Relaxed crystal structures

LuNi5 (P6/mmm), relaxed in r2SCAN:
{"group": "P6/mmm", "cell": {"a": 4.784, "c": 3.908}, "sites": [["Lu", "1a", 0, 0, 0], ["Ni", "2c", "1/3", "2/3", 0], ["Ni", "3g", 0.5, 0, 0.5]]}

FeNi5 (C2/m), relaxed in r2SCAN:
{"group": "C2/m", "cell": {"a": 4.279, "b": 7.448, "c": 4.275, "beta": 109.24}, "sites": [["Fe", "2a", 0, 0, 0], ["Ni", "4g", 0, 0.3342, 0], ["Ni", "4h", 0, 0.1685, 0.5], ["Ni", "2d", 0, 0.5, 0.5]]}

CoNi5 (C2/m), relaxed in r2SCAN:
{"group": "C2/m", "cell": {"a": 4.264, "b": 7.386, "c": 4.26, "beta": 109.48}, "sites": [["Co", "2a", 0, 0, 0], ["Ni", "4g", 0, 0.3339, 0], ["Ni", "4h", 0, 0.1665, 0.5], ["Ni", "2d", 0, 0.5, 0.5]]}

CoNi5 (P-62m), relaxed in r2SCAN:
{"group": "P-62m", "cell": {"a": 4.262, "c": 4.019}, "sites": [["Co", "1a", 0, 0, 0], ["Ni", "2c", "1/3", "2/3", 0], ["Ni", "3g", 0.3329, 0, 0.5]]}

FeNi5 (P6322), relaxed in r2SCAN:
{"group": "P6_322", "cell": {"a": 4.293, "c": 8.069}, "sites": [["Fe", "2c", "1/3", "2/3", 0.25], ["Ni", "2b", 0, 0, 0.25], ["Ni", "2d", "1/3", "2/3", 0.75], ["Ni", "6g", 0.332, 0, 0]]}

FeNi5 (R32), relaxed in r2SCAN:
{"group": "R32", "cell": {"a": 4.287, "c": 12.112}, "sites": [["Fe", "3a", 0, 0, 0], ["Ni", "6c", 0, 0, 0.332], ["Ni", "9e", 0.3309, 0, 0.5]]}

CoNi5 (R32), relaxed in r2SCAN:
{"group": "R32", "cell": {"a": 4.262, "c": 12.055}, "sites": [["Co", "3a", 0, 0, 0], ["Ni", "6c", 0, 0, 0.3329], ["Ni", "9e", 0.3321, 0, 0.5]]}
